Relaxed structures: amorphous SiO2/HfO2 with an oxide layer of 75% Ag and 25% La

Each slab has the added oxide between SiO2 below and HfO2 above. Learned potentials melted, quenched and relaxed it. DFT then relaxed only its middle, for up to 12 steps.

A slab (Ag6Hf24La2O102Si24), relaxed in r2SCAN:
158
Lattice="10.5 0 0 0 10.5 0 0 0 29" pbc="T T F"
O 4.816 9.271 5.393
O 5.303 1.534 5.519
O 2.946 6.941 5.616
O 7.318 10.379 5.604
O 1.127 8.597 5.707
O 5.71 4.229 5.82
Si 5.718 0.02 5.966
O 1.994 0.681 6.036
O 5.503 6.865 6.101
Si 4.252 7.87 6.108
O 0.053 6.23 6.183
O 7.854 5.862 6.318
Si 1.434 7.113 6.301
O 9.991 10.393 6.31
Si 5.011 2.874 6.401
O 3.381 3.003 6.367
O 0.699 2.908 6.476
Si 1.025 9.971 6.535
Si 8.499 0.38 6.616
O 8.59 2.023 6.593
Si 6.28 5.552 6.607
Si 2.096 2.129 6.792
Si 9.253 5.872 7.151
Si 9.8 2.844 7.323
O 5.594 0.103 7.589
O 3.852 8.416 7.575
O 9.397 4.352 7.689
O 5.571 2.79 7.945
O 1.685 7.072 7.921
O 1.512 9.627 8.065
O 8.112 10.235 8.059
O 6.005 5.307 8.208
O 2.183 1.842 8.396
O 9.069 6.907 8.414
Si 2.499 8.381 8.457
O 10.091 1.973 8.66
Si 6.66 10.375 8.771
Si 5.738 3.947 9.084
O 4.086 4.081 9.331
Si 1.034 1.983 9.525
O 6.726 1.246 9.661
O 6.243 9.151 9.764
Ag 5.086 6.644 9.894
Si 9.432 6.995 10.002
O 2.723 8.235 10.041
O 1.635 3.281 10.355
O 0.918 0.71 10.507
O 6.314 3.834 10.541
O 2.64 5.691 10.502
O 0.444 7.01 10.522
O 8.843 8.408 10.518
Si 3.047 4.125 10.555
O 8.661 5.74 10.691
O 8.703 3.055 10.764
O 8.734 0.578 10.933
Si 7.654 1.798 10.892
Si 2.001 7.069 10.975
Si 5.827 9.225 11.363
O 4.737 10.394 11.467
Si 8.782 9.633 11.573
Si 8.671 4.404 11.652
O 5.187 7.808 11.833
O 3.846 3.837 11.921
Si 0.791 0.456 12.098
O 7.262 9.401 12.23
O 6.801 1.894 12.252
O 10.131 4.44 12.419
Ag 7.316 6.88 12.374
O 10.206 9.725 12.411
O 2.261 7.255 12.539
O 2.255 0.065 12.6
O 7.455 4.508 12.706
Si 3.85 0.176 12.832
O 0.386 1.821 12.819
Hf 5.66 3.436 12.765
O 4.359 1.615 13.352
Si 10.471 3.208 13.509
Hf 4.088 7.382 13.74
O 4.149 9.412 13.768
O 5.348 5.655 13.861
O 9.133 3.005 14.345
Ag 3.215 3.258 14.441
O 1.171 3.866 14.414
O 8.637 6.581 14.356
La 0.593 6.346 14.546
Ag 5.928 0.868 14.997
O 5.683 3.248 14.973
Hf 6.896 6.299 15.077
O 2.714 6.976 15.123
O 5.61 7.859 15.129
Ag 1.832 8.79 16.398
Ag 9.619 9.337 16.369
La 9.011 3.287 16.521
O 9.743 0.925 16.587
O 6.984 4.952 16.614
O 0.452 4.931 16.652
O 10.304 7.4 16.716
O 3.909 9.657 16.744
O 6.941 10.286 16.652
Hf 5.486 3.463 16.947
Hf 5.692 8.754 16.915
O 3.64 4.495 16.975
O 7.392 7.465 16.996
Hf 1.8 3.544 17.268
O 2.199 1.594 17.354
O 7.246 2.617 17.784
O 4.914 1.813 17.864
O 0.134 2.797 18.216
Hf 0.283 6.238 18.225
O 5.182 7.247 18.229
Hf 3.584 0.371 18.257
Hf 0.225 0.823 18.294
O 2.081 7.177 18.291
Hf 7.07 0.763 18.376
Hf 3.632 6.023 18.428
Hf 7.05 6.079 18.36
O 8.913 5.331 18.73
O 5.469 4.751 18.828
O 1.907 4.707 18.898
O 5.482 9.975 18.872
O 1.798 10.089 18.908
O 8.873 10.412 18.897
O 0.144 0.826 20.516
O 3.644 0.831 20.51
O 7.139 0.827 20.512
O 0.141 6.077 20.52
O 3.646 6.081 20.518
O 7.141 6.077 20.521
O 0.144 3.55 20.711
O 3.638 3.554 20.713
O 7.14 3.553 20.712
O 0.141 8.801 20.707
O 3.64 8.805 20.715
O 7.142 8.8 20.711
Hf 1.891 4.665 21.005
Hf 5.39 4.667 21.006
Hf 8.893 4.667 21.003
Hf 1.89 9.917 20.997
Hf 5.393 9.915 20.998
Hf 8.891 9.916 20.997
Hf 0.142 2.08 22.098
Hf 3.641 2.078 22.098
Hf 7.139 2.079 22.096
Hf 0.142 7.333 22.1
Hf 3.641 7.331 22.102
Hf 7.142 7.329 22.102
O 1.899 0.785 22.47
O 5.393 0.785 22.47
O 8.884 0.788 22.468
O 1.889 3.225 22.53
O 5.387 3.225 22.526
O 8.893 3.227 22.523
O 1.897 6.037 22.474
O 5.391 6.034 22.48
O 8.893 6.037 22.476
O 1.887 8.478 22.524
O 5.393 8.474 22.524
O 8.892 8.478 22.524

A slab (Ag6Hf24La2O102Si24), relaxed in r2SCAN:
158
Lattice="10.5 0 0 0 10.5 0 0 0 29" pbc="T T F"
O 3.835 1.949 5.349
O 5.42 7.312 5.348
O 4.566 9.791 5.431
O 7.179 9.641 5.509
O 4.214 4.76 5.596
O 2.009 0.063 5.782
O 0.617 8.298 5.839
O 9.753 10.49 5.841
O 2.869 7.014 5.887
Si 5.799 8.831 5.914
Si 3.579 0.453 5.992
O 0.619 5.64 5.975
Si 4.319 6.324 6.091
O 7.817 1.751 6.198
Si 3.627 3.347 6.195
Si 8.202 0.136 6.321
Si 0.658 9.84 6.337
O 2.006 3.444 6.373
Si 1.352 7.005 6.435
O 9.778 3.491 6.483
Si 0.667 4.243 6.805
Si 8.435 2.931 7.183
O 5.976 8.555 7.507
O 3.978 0.544 7.57
O 4.425 3.103 7.591
O 7.401 4.099 7.706
O 4.625 6.351 7.694
O 0.725 9.852 7.946
O 8.092 10.269 7.916
O 1.272 7.04 8.069
Si 4.677 1.736 8.429
O 0.771 4.534 8.404
O 8.822 2.155 8.55
Si 5.634 7.336 8.52
O 6.238 1.427 8.753
Si 7.788 0.97 8.964
O 6.863 6.361 8.97
Si 7.145 4.781 9.15
Si 1.12 5.899 9.228
Si 0.868 9.738 9.539
O 4.839 7.996 9.742
O 2.423 9.361 9.742
O 3.963 1.784 9.865
O 5.875 4.164 9.957
O 8.443 4.525 10.07
O 2.474 5.901 10.115
O 10.119 8.796 10.107
O 10.46 6.11 10.338
O 8.174 0.357 10.399
O 0.342 0.472 10.531
Si 3.769 8.943 10.529
Si 9.507 10.066 11.004
O 4.622 10.18 11.066
Si 9.331 5.327 11.15
Si 4.324 1.411 11.428
Si 5.259 4.347 11.433
Si 3.004 6.371 11.587
O 4.511 5.748 11.71
O 3.22 7.976 11.713
O 4.198 3.223 11.841
O 8.301 6.329 11.947
Ag 6.656 9.65 12.011
O 5.861 1.489 12.071
O 9.93 4.336 12.306
O 3.042 1.079 12.383
O 9.014 9.671 12.47
O 6.506 4.452 12.553
O 2.113 5.932 12.845
Si 7.358 5.76 13.14
Ag 1.399 7.909 13.609
O 8.589 2.515 13.707
O 1.245 10.003 13.705
Si 2.41 0.605 13.796
Hf 6.553 2.142 13.79
Si 9.416 3.894 13.791
O 6.566 6.888 13.915
La 3.208 4.092 14.057
Ag 9.792 0.545 14.256
O 8.33 5.076 14.284
O 1.775 2.011 14.39
Ag 7.917 9.021 14.45
O 5.107 2.941 14.706
O 3.582 0.119 14.798
O 6.658 0.487 14.806
O 10.384 3.967 15.057
O 4.348 5.764 15.495
Hf 6.015 6.797 15.932
O 5.9 8.69 15.938
Hf 5.05 10.46 16.073
O 2.397 4.045 16.215
Ag 10.372 8.703 16.229
Hf 1.117 2.427 16.284
O 0.231 0.453 16.635
Hf 9.126 4.991 16.743
Ag 8.473 0.739 16.871
O 7.417 3.904 16.941
O 7.718 6.604 17.041
O 10.386 6.657 17.009
Hf 3.65 5.189 17.316
O 10.345 3.443 17.44
O 6.026 1.024 17.472
O 2.381 1.875 17.658
O 4.038 9.725 17.731
O 5.331 6.331 17.852
O 2.401 6.388 18.108
O 4.348 3.621 18.442
Hf 6.525 2.899 18.483
La 1.728 10.168 18.58
O 8.377 2.225 18.86
O 9.197 5.238 18.869
Hf 0.625 6.411 18.93
Hf 6.949 6.461 18.987
Hf 5.255 10.214 19.284
Hf 9.938 3.213 19.395
Hf 2.916 2.634 19.49
O 6.352 8.343 19.622
O 3.555 0.85 19.733
O 0.944 1.68 19.72
O 1.2 4.515 19.733
O 6.571 4.652 19.691
O 0.924 8.216 19.656
O 6.205 1.33 19.858
O 4.909 3.011 21.405
O 10.164 2.995 21.407
O 4.912 6.5 21.406
O 10.167 6.498 21.408
O 4.911 9.998 21.398
O 10.161 10.004 21.401
O 2.188 3.005 21.605
O 7.437 3.004 21.6
O 2.191 6.502 21.601
O 7.443 6.498 21.595
O 2.188 10.003 21.593
O 7.434 10 21.605
Hf 1.072 1.252 21.887
Hf 6.325 1.252 21.887
Hf 1.075 4.753 21.893
Hf 6.322 4.753 21.89
Hf 6.324 8.247 21.887
Hf 1.075 8.253 21.885
Hf 3.659 3.004 22.991
Hf 8.909 3 22.989
Hf 3.66 6.503 22.991
Hf 8.908 6.498 22.988
Hf 3.659 10.002 22.982
Hf 8.911 9.999 22.986
O 10.202 1.248 23.361
O 2.511 1.251 23.413
O 4.951 1.254 23.354
O 7.762 1.253 23.414
O 10.202 4.748 23.363
O 2.511 4.756 23.422
O 4.953 4.755 23.365
O 7.761 4.753 23.417
O 7.762 8.245 23.414
O 2.512 8.256 23.412
O 4.952 8.253 23.358
O 10.202 8.255 23.355

A slab (Ag6Hf24La2O102Si24), relaxed in r2SCAN:
158
Lattice="10.5 0 0 0 10.5 0 0 0 29" pbc="T T F"
O 3.696 0.195 5.426
O 1.957 2.213 5.464
O 0.95 10.071 5.513
O 6.264 9.827 5.626
O 7.103 7.134 5.8
O 8.821 9.131 5.809
Si 2.177 0.62 5.886
O 6.562 4.452 5.894
O 9.173 5.46 5.89
O 1.336 4.87 5.98
O 0.394 7.495 6.141
O 3.919 3.954 6.239
Si 5.102 0.3 6.283
Si 2.313 3.588 6.33
Si 7.601 5.665 6.337
Si 7.304 8.705 6.254
Si 10.387 9.056 6.297
O 5.554 1.892 6.402
Si 0.138 5.901 6.491
Si 5.445 3.518 6.697
O 2.238 0.575 7.495
O 10.259 9.547 7.84
O 4.855 10.169 7.767
O 2.057 3.175 7.878
O 6.982 8.707 7.868
O 7.612 5.646 7.959
O 0.058 5.784 8.105
O 5.776 3.847 8.287
Si 1.889 1.726 8.562
Si 5.565 8.991 8.633
O 4.657 7.613 8.672
O 0.335 1.472 8.959
Si 6.919 4.729 9.091
Si 10.296 10.442 9.168
O 2.132 7.075 9.251
Si 0.852 6.082 9.499
O 2.986 1.415 9.675
O 8.009 3.774 9.807
O 8.834 0.197 9.86
Si 3.641 7.046 9.878
O 5.821 9.618 10.073
O 1.4 4.726 10.244
O 6.335 5.732 10.215
O 0.778 9.78 10.293
O 3.784 5.535 10.487
O 10.309 6.825 10.512
Si 3.161 1.583 11.25
O 3.848 7.944 11.234
Si 2.676 4.627 11.295
Si 8.654 0.697 11.403
Si 8.402 3.71 11.378
O 3.376 3.154 11.466
Si 5.745 10.256 11.531
O 8.938 2.258 11.699
O 7.12 0.515 11.845
O 4.458 0.729 11.762
O 9.608 4.698 11.828
Si 6.711 5.829 11.791
Si 9.6 6.363 11.892
O 8.021 6.791 11.897
Si 0.85 10.17 11.888
O 1.828 1.038 11.999
O 7.123 4.301 12.226
O 9.768 10.429 12.285
O 5.744 9.036 12.593
O 5.53 6.429 12.703
Si 4.634 7.819 12.678
O 2.238 4.969 12.798
O 1.494 9.193 12.928
O 10.274 6.708 13.279
Ag 1.91 7.012 14.024
O 3.845 8.031 14.021
Ag 3.626 3.933 14.324
O 0.28 1.838 14.444
La 0.073 4.29 14.356
Ag 7.379 9.389 14.351
La 2.762 10.362 14.588
O 7.732 1.156 14.849
Ag 9.899 8.226 14.817
Ag 6.866 6.808 15.189
O 4.976 10.341 15.185
O 5.063 2.836 15.516
O 8.935 5.732 15.535
Hf 9.554 1.373 15.783
O 1.668 4.035 15.809
Hf 6.16 1.176 15.971
O 1.696 9.211 16.043
O 8.954 3.316 16.205
O 9.337 9.817 16.15
O 6.64 4.854 16.56
Ag 5.133 8.512 16.573
Si 8.282 4.745 16.662
O 0.295 1.716 17.412
Hf 5.102 3.695 17.394
O 3.412 7.19 17.539
O 7.071 7.602 17.543
O 6.972 10.405 17.504
O 3.46 2.076 17.567
Hf 1.739 3.33 17.634
O 6.571 2.374 17.682
O 10.447 7.81 17.796
Hf 8.62 8.857 17.769
Hf 2.045 8.636 17.881
O 3.331 4.542 18.03
O 8.59 5.276 18.208
O 3.755 9.769 18.161
O 0.697 4.666 18.616
O 5.523 4.928 19.036
Hf 6.925 6.346 19.129
Hf 3.365 0.873 19.172
Hf 7.114 1.109 19.166
Hf 3.684 6.156 19.174
Hf 10.386 6.308 19.158
O 1.448 10.141 19.155
O 8.882 10.207 19.182
Hf 10.48 0.998 19.275
O 1.783 7.189 19.625
O 5.197 1.702 19.725
O 1.707 2.201 19.663
O 8.731 2.195 19.686
O 5.243 7.393 19.713
O 8.649 7.419 19.701
O 3.462 0.932 21.337
O 6.967 0.932 21.337
O 10.465 0.931 21.338
O 3.469 6.182 21.337
O 6.971 6.182 21.333
O 10.467 6.181 21.336
O 3.47 3.459 21.537
O 6.972 3.46 21.534
O 10.47 3.459 21.535
O 3.469 8.711 21.531
O 6.968 8.71 21.528
O 10.47 8.709 21.531
Hf 1.719 2.347 21.823
Hf 5.222 2.349 21.821
Hf 8.72 2.347 21.823
Hf 1.719 7.598 21.818
Hf 5.218 7.598 21.817
Hf 8.719 7.597 21.816
Hf 3.471 4.933 22.923
Hf 6.972 4.937 22.921
Hf 10.47 4.933 22.923
Hf 3.468 10.185 22.921
Hf 6.968 10.182 22.92
Hf 10.467 10.184 22.921
O 1.716 0.979 23.295
O 5.216 0.98 23.293
O 8.717 0.98 23.298
O 5.223 3.79 23.348
O 8.72 3.79 23.348
O 1.72 6.229 23.291
O 5.222 6.23 23.29
O 8.719 6.233 23.294
O 1.718 9.038 23.343
O 5.219 9.038 23.344
O 8.716 9.039 23.34
O 1.719 3.787 23.351

A slab (Ag6Hf24La2O102Si24), relaxed in r2SCAN:
158
Lattice="10.5 0 0 0 10.5 0 0 0 29" pbc="T T F"
O 6.327 1.685 5.341
O 8.274 3.358 5.26
O 5.627 4.313 5.575
O 10.084 5.055 5.669
O 4.597 10.316 5.701
O 1.891 0.118 5.8
Si 6.782 3.162 5.832
O 0.167 2.249 5.974
Si 9.652 3.538 6.116
O 1.067 7.062 6.122
O 9.02 7.674 6.141
O 9.786 10.264 6.101
O 7.184 9.766 6.203
Si 5.993 0.391 6.269
O 3.271 8.268 6.341
O 3.303 5.57 6.416
Si 3.222 9.884 6.421
Si 0.534 0.724 6.503
Si 10.114 6.482 6.479
Si 8.67 9.215 6.632
Si 4.653 4.762 6.841
Si 2.508 6.942 6.833
O 6.888 3.154 7.46
O 4.352 3.371 7.677
O 9.363 3.619 7.699
O 5.704 0.952 7.793
O 5.41 5.811 7.807
O 3.261 10.345 7.973
O 0.81 0.624 8.133
O 9.987 6.098 8.071
Si 5.638 2.513 8.266
O 8.748 9.251 8.253
O 2.224 7.022 8.426
Si 9.175 4.836 8.738
O 6.569 7.898 8.751
Si 2.168 0.381 9.023
O 7.698 5.417 9.002
Si 6.348 6.304 9.007
Si 7.883 8.621 9.451
O 5.812 2.71 9.837
Si 2.053 7.841 9.84
O 1.801 9.451 9.804
O 2.683 1.547 9.935
O 9.742 4.995 10.301
O 8.732 7.549 10.327
O 5.618 6.146 10.434
O 7.43 9.813 10.434
O 0.823 7.153 10.64
O 3.39 7.571 10.693
Si 9.865 6.543 10.923
O 5.264 0.557 11.246
Si 5.417 2.186 11.32
O 1.31 3.111 11.422
Si 4.761 7.14 11.384
Si 2.522 2.062 11.491
Si 6.326 9.889 11.629
Ag 9.811 2.196 11.735
O 3.981 2.785 11.777
O 5.612 8.456 11.757
O 6.591 2.559 12.361
O 2.337 0.838 12.527
O 9.638 6.536 12.555
O 4.508 6.344 12.742
O 7.02 10.269 13.027
Ag 0.855 3.849 13.32
Ag 0.569 10.466 13.572
Hf 7.43 1.585 13.886
O 9.317 1.768 13.871
Si 9.568 7.311 13.989
Ag 3.793 1.04 14.087
O 9.393 8.934 14.055
O 2.584 5.436 14.245
Si 4.195 5.77 14.197
O 5.159 4.596 14.695
O 0.505 7.104 14.784
O 8.22 6.888 14.867
O 0.368 4.586 15.316
Si 1.388 5.815 15.292
O 4.363 6.988 15.313
O 7.21 0.289 15.505
O 1.521 1.535 15.507
Hf 7.832 8.923 15.548
O 7.377 2.851 15.559
O 4.713 1.453 16.007
La 10.032 2.595 16.215
La 6.856 5.071 16.155
Ag 0.918 9.091 16.404
O 2.15 6.306 16.657
Hf 2.893 1.683 16.817
Si 3.713 6.817 16.805
Hf 6.578 1.586 16.997
O 9.129 8.832 17.003
O 6.556 8.581 17.118
O 2.023 3.36 17.545
O 3.653 8.257 17.506
O 8.998 4.176 17.6
O 4.636 5.779 17.642
O 2.212 0.006 17.656
O 8.514 1.242 17.729
O 5.886 3.189 18.112
O 7.297 6.108 18.319
O 5.569 0.583 18.542
Hf 8.056 8.059 18.55
Hf 4.984 9.137 18.645
O 9.596 6.909 19.084
Hf 8.931 5.046 19.293
O 0.549 1.792 19.467
O 3.292 1.822 19.47
Hf 1.958 3.402 19.471
Hf 5.551 5.637 19.478
Hf 1.918 0.195 19.608
Hf 9.007 0.773 19.621
O 5.799 7.617 19.556
Hf 5.524 2.238 19.831
O 7.797 9.591 19.791
O 7.405 1.836 20.137
O 3.908 4.327 20.075
O 0.289 4.434 20.072
Ag 1.025 7.171 20.069
O 3.617 9.57 20.077
O 0.183 9.764 20.072
O 7.087 4.471 20.166
O 1.996 0.523 21.743
O 5.497 0.526 21.745
O 8.988 0.527 21.744
O 1.997 5.774 21.748
O 5.498 5.778 21.749
O 8.989 5.779 21.75
O 2 3.248 21.939
O 5.501 3.25 21.944
O 8.999 3.251 21.942
O 1.999 8.497 21.941
O 5.499 8.499 21.945
O 8.998 8.5 21.942
Hf 0.25 4.363 22.23
Hf 3.75 4.363 22.23
Hf 7.249 4.368 22.233
Hf 0.25 9.611 22.226
Hf 3.751 9.612 22.227
Hf 7.249 9.617 22.23
Hf 2 1.776 23.326
Hf 5.5 1.777 23.33
Hf 8.998 1.778 23.328
Hf 1.999 7.026 23.331
Hf 5.5 7.027 23.334
Hf 8.998 7.028 23.333
O 0.247 0.482 23.696
O 3.748 0.481 23.698
O 7.247 0.483 23.706
O 0.248 5.732 23.701
O 3.749 5.732 23.703
O 7.247 5.734 23.712
O 0.251 2.923 23.755
O 3.749 2.922 23.756
O 7.25 2.925 23.756
O 0.25 8.174 23.756
O 3.749 8.174 23.758
O 7.25 8.176 23.759

A slab (Ag6Hf24La2O102Si24), relaxed in r2SCAN:
158
Lattice="10.5 0 0 0 10.5 0 0 0 29" pbc="T T F"
O 10.432 10.447 5.222
O 2.629 0.649 5.322
O 0.204 5.222 5.32
O 7.85 9.579 5.345
O 2.8 4.302 5.439
O 0.784 2.546 5.5
O 8.093 5.905 5.511
O 5.471 4.987 5.551
O 6.049 7.687 5.704
O 9.876 7.841 5.673
O 5.212 10.276 5.719
Si 1.084 0.961 5.803
Si 1.238 4.073 5.901
Si 9.383 9.387 5.915
O 4.524 2.376 6.035
Si 6.55 6.152 6.018
Si 9.622 6.257 6.02
Si 4.257 4.004 6.134
Si 6.425 9.243 6.103
Si 4.026 0.804 6.191
O 1.032 0.646 7.391
O 1.184 4.244 7.513
O 9.28 9.691 7.52
O 6.723 6.075 7.612
O 9.85 6.064 7.639
O 3.598 0.367 7.724
O 4.113 4.438 7.692
O 6.734 9.429 7.705
Si 2.177 0.593 8.513
Si 0.467 5.274 8.533
Si 8.024 10.09 8.468
O 7.815 1.216 8.559
O 2.23 2.203 8.79
O 5.628 2.714 8.838
Si 6.112 6.381 9.035
Si 4.573 3.939 9.15
O 1.327 6.528 9.107
O 4.969 7.535 9.11
Si 6.881 2.056 9.66
O 0.495 4.19 9.799
O 5.496 5.095 9.78
O 1.981 10.409 9.938
Si 1.825 3.211 9.969
O 7.356 6.8 9.971
O 8.416 9.504 9.959
O 3.272 3.959 10.142
O 7.621 3.262 10.452
Si 1.434 7.193 10.593
Si 4.482 8.06 10.569
O 2.886 7.963 10.685
O 0.063 8.095 10.799
O 4.938 9.548 10.844
O 6.417 1.056 10.851
O 1.467 2.211 11.208
Si 2.288 0.767 11.34
Si 9.178 8.846 11.261
O 3.84 1.285 11.393
Si 7.01 6.787 11.553
Si 5.179 0.412 11.673
O 1.588 6.074 11.709
O 5.396 7.202 11.705
Si 7.621 3.764 12.032
O 8.11 7.842 12.096
Ag 9.802 1.481 12.205
O 7.214 5.354 12.211
O 9.145 3.661 12.511
O 9.408 9.829 12.518
O 1.886 10.415 12.589
O 6.541 2.98 12.957
Ag 3.806 6.35 13.185
O 5.407 0.149 13.261
La 0.338 5.121 13.272
Ag 1.854 8.505 13.732
O 0.765 2.68 13.867
O 10.472 7.463 13.93
Ag 7.599 1.384 14.034
Ag 2.407 1.304 14.306
O 2.62 4.843 14.262
Hf 9.206 8.853 14.501
O 3.978 8.287 14.801
O 9.399 0.568 14.941
Ag 6.301 3.831 14.934
O 7.184 9.285 15.182
Hf 5.259 9.988 15.195
O 8.277 6.947 15.285
Hf 10.205 2.347 15.355
O 9.584 4.399 15.392
Si 2.587 4.604 15.809
O 3.425 0.486 15.977
Si 8.66 5.594 16.027
O 1.857 3.272 16.322
O 5.988 0.988 16.421
Hf 3.48 7.259 16.436
O 4.039 5.069 16.489
O 1.714 5.854 16.54
O 10.017 8.76 16.457
O 7.335 4.815 16.631
O 5.196 8.574 16.977
O 0.356 1.487 17.109
Hf 2.557 1.455 17.426
La 7.668 8.536 17.442
O 9.331 6.011 17.493
O 2.507 8.681 17.455
O 4.042 2.773 17.85
Hf 0.55 8.878 18.132
Hf 5.756 1.656 18.241
Hf 0.595 5.145 18.222
O 4.026 6.763 18.416
O 9.685 3.696 18.541
O 3.947 0.421 18.61
O 7.781 2.022 18.632
Hf 7.835 4.677 18.606
Hf 9.653 1.428 18.695
O 6.017 3.862 18.709
Hf 4.191 4.737 18.679
Hf 4.334 9.011 18.707
O 9.265 9.966 18.651
O 1.363 0.096 18.942
O 2.057 3.855 18.891
O 0.998 7.009 18.916
O 6.331 10.178 18.935
O 7.337 6.64 19.104
O 5.311 8.551 20.428
O 0.085 1.725 20.541
O 0.212 5.179 20.523
O 5.253 5.411 20.506
O 0.203 8.69 20.637
O 2.659 8.701 20.635
O 5.471 1.736 20.692
O 2.737 5.24 20.695
O 2.676 1.583 20.781
Hf 1.836 3.447 20.922
Hf 1.63 6.902 20.941
Hf 6.663 10.396 20.928
O 7.931 4.94 20.985
Hf 1.548 10.398 21.005
Hf 6.872 6.766 21.112
O 7.907 8.792 21.155
O 7.982 1.308 21.58
Hf 4.146 8.674 22.05
Hf 6.783 3.245 22.07
Hf 9.51 5.126 22.169
Hf 4.266 5.375 22.204
Hf 9.568 8.467 22.206
Hf 4.198 1.488 22.302
Hf 9.743 1.788 22.301
O 0.507 3.451 22.448
O 3.422 3.452 22.373
O 0.316 6.878 22.51
O 3.003 6.992 22.539
O 5.495 7.204 22.486
O 5.441 10.211 22.498
O 8.376 6.818 22.629
O 2.892 10.335 22.611
O 10.415 10.363 22.654
O 8.594 3.398 23.01
O 5.954 4.731 22.99
O 5.724 2.179 23.31

A slab (Ag6Hf24La2O102Si24), relaxed in r2SCAN:
158
Lattice="10.5 0 0 0 10.5 0 0 0 29" pbc="T T F"
O 8.019 7.15 5.33
O 6.321 9.27 5.435
O 5.318 6.712 5.581
O 4.869 4.063 5.722
O 8.17 0.663 5.785
Si 6.573 7.713 5.908
O 5.598 1.404 5.957
O 0.346 6.641 5.977
O 3.066 2.214 6.135
Si 6.651 0.181 6.222
O 2.818 5.676 6.228
Si 4.449 5.534 6.322
O 0.367 1.914 6.373
Si 9.285 6.987 6.368
Si 4.62 2.615 6.455
Si 9.27 1.555 6.65
O 8.524 3.012 6.554
O 1.88 10.378 6.7
Si 1.857 1.486 6.932
Si 1.638 6.504 6.979
O 9.398 8.479 7.02
O 8.886 5.684 7.25
O 2.342 7.92 7.299
O 6.735 7.722 7.527
Si 8.494 4.187 7.667
O 6.513 10.289 7.82
O 4.791 5.529 7.917
Si 1.972 9.331 7.933
O 9.37 0.597 7.973
O 4.869 2.918 8.056
Si 9.541 9.507 8.276
O 7.057 4.287 8.367
O 1.124 5.967 8.445
O 2.27 1.735 8.52
Si 6.81 8.898 8.637
O 9.59 3.572 8.695
Si 5.484 4.293 8.712
O 0.569 9.319 8.77
O 3.149 9.835 8.925
O 8.334 9.015 9.247
Si 0.213 4.775 9.325
Si 3.008 0.803 9.651
O 5.752 8.896 9.831
O 1.268 3.893 10.222
O 9.728 5.707 10.223
O 4.517 0.861 10.251
O 5.166 4.482 10.27
O 1.984 1.232 10.858
Si 5.339 10.076 10.878
Si 1.701 2.768 11.343
O 7.243 5.563 11.305
O 6.738 0.177 11.441
Si 5.654 5.382 11.546
Si 8.791 5.942 11.545
O 5.009 6.836 11.678
O 8.202 2.436 11.903
O 2.485 7.462 11.968
O 4.41 9.365 11.982
O 3.078 3.174 12.114
O 8.954 7.424 12.118
Ag 0.491 7.949 12.134
O 0.408 2.663 12.357
Si 3.972 7.849 12.447
Si 7.083 1.358 12.484
O 9.319 4.808 12.62
Si 9.398 3.194 12.708
O 5.647 2.05 12.768
O 5.194 4.553 12.868
Si 4.445 3.113 13.103
Ag 1.835 5.777 13.245
O 7.861 0.692 13.759
O 4.076 7.76 14.063
Ag 8.277 7.921 14.13
O 9.147 2.923 14.293
O 3.85 2.823 14.547
O 0.975 4.529 14.692
Si 8.702 1.452 14.967
Ag 5.783 7.236 15.097
La 1.718 2.637 15.226
Ag 2.291 7.635 15.244
O 10.158 0.821 15.29
Ag 10.339 9.23 15.62
La 9.439 5.204 15.691
O 7.627 6.842 15.982
O 0.319 7.172 16.023
O 7.652 1.811 16.089
O 9.802 3.458 17.429
O 2.213 3.133 17.642
O 2.133 0.694 17.824
O 5.578 3.085 17.829
O 5.623 8.346 17.795
O 2.277 8.411 17.779
O 9.171 8.457 17.824
O 5.555 0.596 17.875
O 2.245 5.92 17.888
O 5.619 5.871 17.892
O 9.219 5.947 17.907
Hf 7.236 1.792 18.037
O 9.194 0.841 18.066
Hf 0.488 7.249 18.122
Hf 7.414 7.2 18.072
Hf 0.439 1.929 18.29
Hf 3.92 1.937 18.264
Hf 3.946 7.177 18.292
O 7.594 3.378 19.283
Hf 5.735 4.504 19.327
Hf 9.28 4.523 19.331
Hf 2.186 9.776 19.349
Hf 2.196 4.538 19.35
Hf 5.675 9.715 19.373
Hf 9.155 9.781 19.375
O 3.891 3.373 19.647
O 7.411 8.619 19.582
O 0.459 8.663 19.58
O 0.486 3.332 19.712
O 3.921 8.606 19.706
O 3.888 0.646 19.828
O 7.342 0.623 19.798
O 0.468 5.894 19.785
O 7.446 5.867 19.771
O 0.488 0.631 19.865
O 3.936 5.874 19.853
O 2.186 4.727 21.497
O 5.681 4.728 21.5
O 9.191 4.731 21.5
O 2.181 9.978 21.492
O 5.691 9.979 21.493
O 9.186 9.98 21.493
O 2.19 2.006 21.681
O 5.684 2.007 21.686
O 9.187 2.006 21.686
O 2.187 7.252 21.69
O 5.686 7.255 21.688
O 9.184 7.255 21.688
Hf 0.438 0.887 21.973
Hf 3.936 0.889 21.971
Hf 7.436 0.889 21.974
Hf 0.435 6.136 21.983
Hf 3.936 6.136 21.983
Hf 7.435 6.139 21.98
Hf 2.189 3.471 23.079
Hf 5.685 3.471 23.081
Hf 9.189 3.472 23.079
Hf 2.186 8.722 23.077
Hf 5.687 8.723 23.077
Hf 9.186 8.726 23.078
O 0.435 10.016 23.448
O 3.934 10.013 23.439
O 7.438 10.018 23.449
O 0.44 2.322 23.499
O 3.936 2.319 23.506
O 7.436 2.325 23.502
O 0.441 4.764 23.457
O 3.932 4.762 23.456
O 7.436 4.765 23.451
O 0.434 7.574 23.505
O 3.938 7.572 23.509
O 7.435 7.575 23.506
